Relaxed structures: amorphous Y33Al28Zr26Ti13 oxide

A learned potential made each cell by melting and quenching, and DFT then relaxed it at 0 K.

A cell of the glass, with its volume free (Al10O63Ti5Y12Zr10), relaxed in r2SCAN+rVV10:
100
Lattice="10.6261 0 0 0 10.6261 0 0 0 10.6261" pbc="T T T"
Al 7.839 3.11 0.276
Zr 1.294 3.88 0.343
O 4.371 2.268 0.743
Ti 9.871 9.751 0.715
Y 2.907 0.429 0.866
O 8.195 4.626 1.148
O 7.965 7.175 1.242
O 10.226 3.089 1.276
O 2.901 4.815 1.257
O 7.274 1.903 1.439
O 0.295 5.626 1.365
Zr 6.34 5.76 1.487
O 4.703 6.934 1.45
O 3.312 8.973 1.492
O 2.08 2.424 1.672
Y 2.303 6.906 1.761
O 7.646 9.51 1.769
Al 3.651 3.38 1.96
O 9.781 0.437 2.158
O 5.511 4.057 2.168
O 10.167 8.514 2.2
Al 8.046 0.555 2.263
Ti 9.913 4.498 2.567
Y 5.175 8.936 2.607
O 4.818 0.453 2.725
O 1.824 0.128 2.883
Y 0.474 1.971 3.114
Zr 5.88 2.198 3.116
Zr 8.305 7.902 3.146
O 0.882 4.247 3.432
O 6.769 6.445 3.369
O 9.336 6.027 3.641
O 3.873 2.804 3.667
O 1.482 7.538 3.742
Zr 0.549 9.503 3.747
O 7.508 1.041 3.852
O 9.132 3.252 3.973
O 6.973 9.049 4.177
Y 3.36 0.586 4.509
Al 0.122 6.731 4.498
O 4.339 9.034 4.744
O 10.109 0.466 4.796
O 9.764 8.239 4.801
O 6.503 3.17 4.91
O 1.619 1.962 5.083
Y 7.657 5.083 5.056
Y 2.263 4.143 5.219
O 1.685 9.873 5.436
O 5.293 0.87 5.536
Zr 8.518 1.904 5.543
Ti 6.121 9.645 5.687
O 0.606 5.712 5.76
O 3.681 5.75 5.981
Ti 0.816 0.687 6.253
Al 5.558 2.473 6.263
O 6.071 7.795 6.327
Zr 3.946 7.721 6.385
O 8.372 6.561 6.504
O 7.659 10.328 6.54
O 3.995 3.218 6.629
O 8.761 3.845 6.636
Y 9.202 8.606 6.934
O 9.992 1.648 6.999
O 1.382 3.815 7.209
O 6.213 4.699 7.224
O 6.978 2.134 7.308
O 2.477 1.076 7.39
Al 4.401 4.887 7.454
Zr 10.32 5.116 7.472
O 4.937 9.678 7.468
O 2.496 8.222 7.581
O 0.143 10.013 7.793
Al 2.558 2.813 8.049
Zr 6.805 6.64 7.983
O 10.514 7.128 8.145
Al 3.721 0.105 8.198
Al 7.602 3.661 8.198
O 4.659 6.584 8.174
Y 6.804 0.205 8.624
O 7.62 8.542 8.576
O 8.31 5.294 8.736
O 4.824 1.348 8.851
O 3.749 3.949 8.936
Zr 1.158 8.577 9.017
Y 10.334 1.284 9.154
O 8.662 2.654 9.394
O 0.258 4.709 9.418
O 3.045 9.855 9.535
O 1.671 2.324 9.587
Al 4.857 2.844 9.816
O 6.438 3.583 9.821
Y 4.225 7.958 10.008
O 6.441 6.879 10.073
O 8.6 10.604 10.156
O 2.062 7.307 10.282
O 9.639 8.288 10.258
Y 9.498 6.124 10.406
O 5.898 9.482 10.445
Ti 7.433 8.515 10.509
O 0.754 10.316 10.563

A cell of the glass, with its volume free (Al10O61Ti5Y12Zr9), relaxed in r2SCAN+rVV10:
97
Lattice="10.6685 0 0 0 10.6685 0 0 0 10.6685" pbc="T T T"
O 7.401 6.032 0.038
Al 1.7 7.743 0.046
O 1.591 3.023 0.084
O 8.412 10.261 0.132
Y 7.105 3.651 0.151
Zr 3.532 10.133 0.473
Y 5.225 6.531 0.682
Y 10.574 10.38 0.765
O 9.16 3.715 0.922
O 5.261 4.298 1.124
Zr 6.818 10.336 1.274
O 6.507 8.288 1.375
O 10.523 1.718 1.49
O 2.099 0.282 1.698
O 3.775 2.311 1.685
O 2.772 4.678 1.72
Y 8.494 7.04 1.664
O 6.947 1.768 1.787
O 1.834 7.409 1.755
O 9.786 8.884 2.132
Zr 1.774 2.532 2.34
O 4.464 9.94 2.286
Ti 9.423 2.723 2.64
Al 4.229 3.876 2.592
Al 2.668 6.157 2.683
O 4.349 6.602 2.819
O 10.079 6.266 2.985
O 0.154 3.685 3.243
Zr 0.429 7.97 3.238
O 7.176 10.028 3.258
Al 6.688 2.397 3.414
O 7.184 6.603 3.404
Ti 2.955 10.508 3.392
O 8.033 3.555 3.488
Y 5.766 8.254 3.63
O 2.924 3.455 3.847
O 5.46 3.57 3.813
O 9.233 1.095 3.918
O 1.589 1.153 3.881
O 2.219 8.989 3.916
O 1.64 6.243 4.18
Al 0.054 5.189 4.342
Ti 7.847 0.12 4.821
O 3.963 0.498 4.781
Y 7.202 5.044 4.929
O 6.698 1.494 4.958
O 10.581 8.713 5.048
Y 0.291 0.355 5.401
O 9.262 5.887 5.386
Y 4.026 2.609 5.505
O 4.447 8.717 5.529
O 7.107 8.914 5.554
O 0.453 4.259 5.826
Y 2.115 7.613 5.963
Y 9.016 7.947 6.34
Al 3.747 10.182 6.29
O 8.969 10.602 6.366
O 5.649 3.71 6.506
O 6.321 6.326 6.525
O 2.018 9.784 6.544
O 8.503 3.802 6.628
O 1.131 1.72 6.952
Al 9.859 5.02 6.96
O 0.44 6.607 6.991
Zr 5.806 8.165 7.034
Al 1.322 3.46 7.104
O 3.048 3.882 7.172
O 3.778 6.819 7.22
O 3.947 1.012 7.263
Zr 7.162 2.906 7.656
Zr 4.73 5.089 7.799
O 6.641 0.795 7.893
O 4.235 9.317 8.126
O 9.012 6.218 8.203
O 7.533 8.336 8.231
O 10.24 8.929 8.201
Y 1.697 0.2 8.441
O 0.134 4.002 8.381
Y 8.544 10.462 8.609
O 6.7 4.689 8.691
Ti -0.001 7.255 8.716
Ti 5.012 0.858 8.79
Al 7.341 6.451 8.933
Al 3.721 7.675 8.857
O 5.495 6.995 8.977
O 1.943 7.335 8.984
O 8.341 2.47 9.301
O 5.319 2.609 9.355
O 10.512 0.895 9.468
O 3.862 5.098 9.651
O 3.25 1.068 9.805
Zr 10.31 2.866 10.063
O 1.634 9.525 10.349
O 5.457 10.557 10.395
Zr 3.597 3.304 10.533
O 10.582 7.269 10.562
O 3.661 8.047 10.643

A cell of the glass, with its volume free (Al11O64Ti4Y13Zr10), relaxed in r2SCAN+rVV10:
102
Lattice="10.75 0 0 0 10.75 0 0 0 10.75" pbc="T T T"
O 1.96 9.615 0.093
Zr 5.575 6.638 0.152
O 9.325 6.211 0.736
O 9.462 0.88 0.79
Ti 2.527 5.694 0.796
O 3.654 7.306 0.809
O 7.417 2.758 0.918
O 1.864 3.828 0.878
O 4.316 4.835 0.904
O 6.305 8.262 1.033
O 4.365 1.142 1.092
O 1.023 6.993 1.182
Zr 8.29 4.48 1.495
O 9.046 8.793 1.465
O 1.519 1.013 1.551
Al 10.138 7.455 1.819
O 6.469 5.866 1.997
O 7.278 10.412 2.017
Al 3.104 0.718 2.237
O 10.005 3.492 2.237
Y 6.294 1.563 2.354
Zr 1.059 2.793 2.523
Y 2.433 8.049 2.675
O 3.709 9.879 2.686
Zr 9.257 10.678 2.656
O 2.641 5.624 2.828
O 0.296 8.947 2.883
Zr 4.771 5.188 3.015
Y 7.18 8.116 2.952
O 9.381 6.887 3.358
O 8.056 4.488 3.536
O 10.743 1.257 3.647
O 2.819 1.827 3.58
O 5.405 3.378 3.565
O 8.046 1.311 3.784
O 4.746 7.037 3.828
O 5.353 0.862 4.338
O 0.938 3.82 4.339
O 8.737 9.374 4.255
Al 4.51 10.084 4.28
Y 9.387 2.913 4.44
O 1.423 7.272 4.531
Al 8.604 5.826 4.615
Ti 10.357 8.355 4.564
Ti 1.909 5.308 4.654
O 5.918 9.125 4.669
O 3.534 4.601 5.039
O 7.171 6.758 5.133
Y 1.579 0.83 5.255
O 3.089 9.903 5.252
Zr 4.775 2.57 5.42
Al 5.514 7.487 5.411
Y 7.394 0.119 5.578
O 0.321 9.684 5.587
O 9.41 4.69 5.687
O 9.673 7.11 5.927
O 9.351 1.353 6.293
O 3.135 2.024 6.392
O 1.441 5.627 6.511
O 4.064 7.085 6.473
Y 2.179 8.332 6.455
O 5.439 4.079 6.711
O 6.029 1.386 6.827
Al 10.452 5.291 6.989
O 6.156 8.086 7.042
Zr 8.078 7.607 7.16
O 8.447 9.612 7.154
Y 3.464 5.02 7.353
O 1.406 0.448 7.49
O 10.668 3.576 7.585
Al 9.416 2.382 7.703
O 0.472 8.403 7.737
Zr 10.323 10.217 7.672
O 8.131 5.609 7.823
Al 2.663 1.591 8.124
Al 4.788 7.684 8.133
O 7.877 2.82 8.434
Zr 6.555 4.401 8.374
Al 5.911 1.427 8.613
O 2.831 3.387 8.576
O 3.167 8.392 8.572
O 10.515 5.914 8.755
O 5.018 5.977 8.8
O 4.173 0.809 8.915
O 9.866 1.285 9.033
O 8.362 7.681 9.262
O 5.523 3.002 9.38
Y 0.737 3.895 9.583
O 5.578 8.437 9.55
Ti 8.88 5.978 9.674
Y 1.199 7.858 9.664
O 10.27 9.578 9.688
O 7.091 0.702 9.758
O 1.754 1.696 9.778
O 2.181 5.729 9.78
Al 8.445 2.052 10.254
O 7.154 5.293 10.272
Y 4.051 9.783 10.332
O 9.404 3.745 10.366
Zr 0.514 0.367 10.59
Y 3.746 2.835 10.55
Y 7.768 9.481 10.558

A cell of the glass, with its volume free (Al10O63Ti5Y12Zr10), relaxed in r2SCAN+rVV10:
100
Lattice="10.8558 0 0 0 10.8558 0 0 0 10.8558" pbc="T T T"
Al 9.739 8.497 0.042
Y 9.482 3.223 0.303
O 9.094 6.939 0.569
Al 8.719 0.431 0.715
O 3.111 3.382 0.882
O 4.303 5.638 0.859
Y 0.417 6.161 0.901
O 7.041 0.403 1.099
O 5.945 3.283 1.197
O 9.199 9.681 1.163
O 4.505 0.643 1.436
Al 1.479 2.966 1.364
O 6.03 7.726 1.565
Y 7.415 5.75 1.833
O 9.478 1.525 1.892
Al 5.951 1.642 1.929
O 0.471 4.306 1.95
O 1.537 1.451 2.186
O 8.577 3.976 2.246
Zr 4.249 4.165 2.495
Y 7.232 9.494 2.561
O 3.309 7.205 2.975
O 0.33 6.881 3.133
Ti 5.057 7.32 3.137
O 7.982 7.42 3.118
O 1.637 9.717 3.052
Y 10.835 0.299 3.244
Y 3.233 0.478 3.162
O 5.632 5.519 3.204
O 7.159 1.58 3.328
O 4.743 2.357 3.333
O 5.042 9.437 3.376
Ti 8.694 2.685 3.555
O 2.581 4.19 3.574
O 9.081 9.655 3.945
O 10.541 3.026 4.136
Zr 1.851 8.057 4.129
Zr 0.797 4.886 4.176
Zr 9.481 7.573 4.343
O 9.577 5.6 4.794
O 9.336 1.131 4.923
O 5.748 7.611 4.864
O 1.368 0.815 5.018
O 7.789 3.492 5.048
O 4.286 0.373 5.23
Y 5.999 1.957 5.195
Ti 5.152 9.548 5.237
O 1.866 6.295 5.283
O 6.82 10.417 5.301
O 0.198 8.511 5.481
Al 8.6 10.451 5.476
O 3.097 8.899 5.599
Zr 0.086 2.071 6.023
O 8.457 7.966 6.166
O 0.353 4.126 6.262
Zr 9.004 4.519 6.385
Y 2.571 0.016 6.677
Zr 6.576 7.016 6.698
O 5.027 5.716 6.804
O 4.475 2.731 6.997
Y 3.172 7.012 6.955
O 5.28 8.594 6.978
O 9.396 10.505 7.082
O 6.741 1.659 7.294
O 9.419 2.691 7.384
Zr 10.321 8.427 7.401
O 7.556 5.345 7.549
O 1.33 1.621 7.638
Al 4.331 4.332 7.648
O 9.856 6.211 7.629
O 2.758 4.983 7.757
O 4.495 10.798 7.975
Al 5.175 1.558 8.109
O 1.2 7.395 8.146
O 1.048 9.802 8.234
Zr 8.349 1.225 8.384
Y 0.775 5.08 8.407
Ti 5.808 9.483 8.621
O 6.654 7.585 8.779
O 7.253 10.421 8.81
O 3.522 7.844 9.155
O 9.292 8.275 9.217
Zr 8.496 6.279 9.309
O 4.751 4.312 9.415
Ti 1.933 8.672 9.487
Y 0.954 0.873 9.612
O 5.082 1.71 9.843
O 7.705 2.711 9.807
O 9.983 5.029 10.014
O 9.585 0.837 10.079
O 2.674 10.463 10.196
Al 6.173 3.509 10.311
O 1.886 5.497 10.319
O 5.227 9.493 10.344
O 7.012 5.316 10.492
Y 5.221 7.153 10.484
Al 4.358 0.197 10.617
O 0.706 2.727 10.628
Al 3.382 4.667 10.572
O 0.672 8.317 10.845

A cell of the glass, with its volume free (Al10O61Ti5Y12Zr9), relaxed in r2SCAN+rVV10:
97
Lattice="10.7475 0 0 0 10.7475 0 0 0 10.7475" pbc="T T T"
O 9.751 6.665 0.097
O 9.699 4.079 0.201
O 5.382 9.982 0.204
O 9.267 1.391 0.254
O 6.84 6.84 0.26
Y 9.813 8.873 0.301
Y 7.139 0.753 0.436
O 3.008 10.412 0.554
O 4.932 4.421 1.013
O 1.392 5.557 1.041
Y 0.532 2.191 1.119
Al 2.983 4.544 1.141
O 5.246 1.729 1.201
O 1.673 8.297 1.474
Zr 10.101 5.37 1.773
Zr 5.421 6.591 1.793
O 0.473 0.144 1.871
Al 1.939 10.006 1.873
O 2.57 3.006 1.977
O 3.4 5.832 2.416
O 9.432 9.225 2.422
Y 4.744 10.377 2.368
Al 1.911 6.844 2.525
O 6.957 10.43 2.478
O 4.792 8.22 2.59
Zr 5.362 3.135 2.691
O 10.718 3.528 2.734
O 7.247 7.357 2.897
O 8.547 5.129 3.014
Al 7.827 8.979 3.009
O 7.174 2.518 3.064
O 0.24 6.584 3.197
O 2.791 10.288 3.346
O 5.877 5.255 3.413
Al 10.378 10.493 3.427
O 9.151 0.871 4.004
Y 1.873 2.891 4.093
Y 8.955 3.255 4.095
O 5.213 1.164 4.194
O 2.366 7.433 4.199
Ti 7.437 6.102 4.273
O 0.801 0.939 4.398
O 4.184 3.519 4.399
Zr 7.171 0.617 4.57
Y 3.965 5.874 4.732
O 0.265 9.322 4.66
O 7.71 9.395 4.683
O 2.021 4.883 5.068
Zr 0.527 7.38 5.083
O 8.993 7.032 5.338
Zr 2.181 10.362 5.324
Al 4.482 2.165 5.531
O 8.083 4.681 5.604
O 2.896 1.51 5.693
O 10.722 3.247 5.682
O 6.272 6.625 5.691
O 7.954 2.058 5.814
O 4.105 9.544 5.93
Y 10.13 1.217 6.214
Al 1.01 4.478 6.401
O 1.874 8.489 6.642
Y 7.716 8.577 6.649
O 0.181 6.017 6.697
O 6.88 10.667 6.68
Ti 9.028 5.621 6.799
O 4.039 6.622 6.885
O 5.376 2.596 6.956
O 1.003 0.087 7.148
Ti 3.776 8.444 7.219
Al 5.788 6.333 7.438
O 9.761 8.913 7.511
Zr 6.973 1.621 7.664
O 1.743 4.001 7.852
O 7.85 6.577 7.857
O 5.78 8.104 7.988
Ti 0.666 9.24 8.005
O 9.046 1.511 8.169
O 9.518 4.565 8.35
O 5.851 5.117 8.707
O 3.644 9.507 8.876
O 1.621 7.305 9.037
Al 2.152 2.847 9.068
O 5.816 1.003 9.283
O 3.393 1.709 9.327
Y 0.735 5.375 9.51
Ti 9.35 2.578 9.63
O 0.565 2.511 9.694
O 7.434 3.025 9.698
Y 5.045 3.32 9.757
Y 7.917 5.325 9.771
O 0.73 9.575 9.814
Al 4.195 0.244 9.901
Zr 6.112 8.412 9.993
O 2.808 4.152 10.139
Zr 2.63 8.376 10.335
O 7.864 9.435 10.251
O 4.318 7.384 10.739

A cell of the glass, with its volume free (Al10O61Ti5Y12Zr9), relaxed in r2SCAN+rVV10:
97
Lattice="10.6168 0 0 0 10.6168 0 0 0 10.6168" pbc="T T T"
O 6.183 9.801 0.045
O 7.722 1.873 0.159
Ti 0.914 5.447 0.29
O 5.31 2.33 0.442
O 2.601 0.995 0.473
Al 4.603 4.001 0.57
O 7.064 7.145 1.144
O 10.487 1.329 1.168
O 8.358 9.955 1.435
O 8.776 3.77 1.623
O 3.147 4.196 1.598
Ti 6.878 8.853 1.6
Al 4.045 7.711 1.759
Y 1.84 2.306 2.047
Zr 6.936 2.614 1.992
O 0.643 5.821 2.044
O 5.618 4.149 2.195
O 2.447 8.256 2.304
O 5.114 9.025 2.253
Zr 9.927 10.542 2.666
Al 1.042 7.337 2.768
O 10.246 8.448 2.783
O 4.392 6.377 2.907
O 1.258 0.123 3.015
O 6.767 1.121 3.237
O 8.695 6.083 3.22
Al 3.85 4.514 3.254
O 0.285 3.197 3.437
Ti 9.426 4.369 3.369
Y 6.488 5.87 3.541
O 7.303 8.466 3.502
Al 8.885 7.765 3.655
O 3.742 0.278 3.834
O 3.172 2.833 3.763
O 7.87 3.605 3.965
Zr 2.259 9.475 4.25
Y 5.627 9.825 4.29
O 2.497 5.119 4.431
O 9.366 0.332 4.517
O 1.367 7.459 4.532
O 5.055 4.59 4.692
Ti 3.531 1.544 5.14
O 10.334 5.067 5.101
O 3.937 8.625 5.057
Zr 1.418 3.637 5.174
Y 7.758 1.704 5.286
O 9.335 7.755 5.314
O 1.686 1.51 5.419
Y 3.821 6.53 5.478
Al 0.134 6.775 5.6
O 6.234 6.776 5.67
O 5.509 1.94 5.777
Al 5.095 3.678 6.215
O 6.733 10.197 6.162
O 3.369 3.154 6.332
O 1.6 9.551 6.25
O 9.459 2.504 6.382
O 3.917 0.209 6.51
Y 0.036 0.685 6.779
Y 7.967 8.392 6.892
O 6.613 3.939 7.192
O 4.517 5.218 7.228
Al 6.335 5.815 7.185
Al 5.557 0.551 7.275
O 1.143 3.908 7.275
Y 9.569 4.531 7.298
O 0.215 6.524 7.285
Ti 3.069 9.334 7.385
O 3.126 7.459 7.519
O 8.042 6.158 7.624
O 9.644 9.544 7.75
Zr 2.688 3.002 8.24
O 7.013 1.062 8.296
O 1.739 1.303 8.329
O 4.925 9.674 8.402
O 4.657 1.955 8.472
O 5.754 6.927 8.539
Y 0.462 7.908 8.893
Zr 3.861 6.222 9.035
O 2.18 9.492 8.997
Zr 6.59 2.869 9.147
O 9.975 1.328 9.195
O 8.48 3.904 9.213
O 7.615 8.375 9.174
Al 5.797 8.471 9.47
O 3.468 4.275 9.653
Y 8.393 10.365 9.756
Y 7.771 6.128 9.912
Zr 0.998 0.333 10.045
O 2.015 6.581 10.011
O 5.951 4.689 10.121
O 10.043 6.121 10.102
Y 4.468 0.477 10.221
O 10.459 9.411 10.42
Zr 9.578 2.81 10.566
O 0.854 3.615 10.608
O 4.458 7.604 10.586
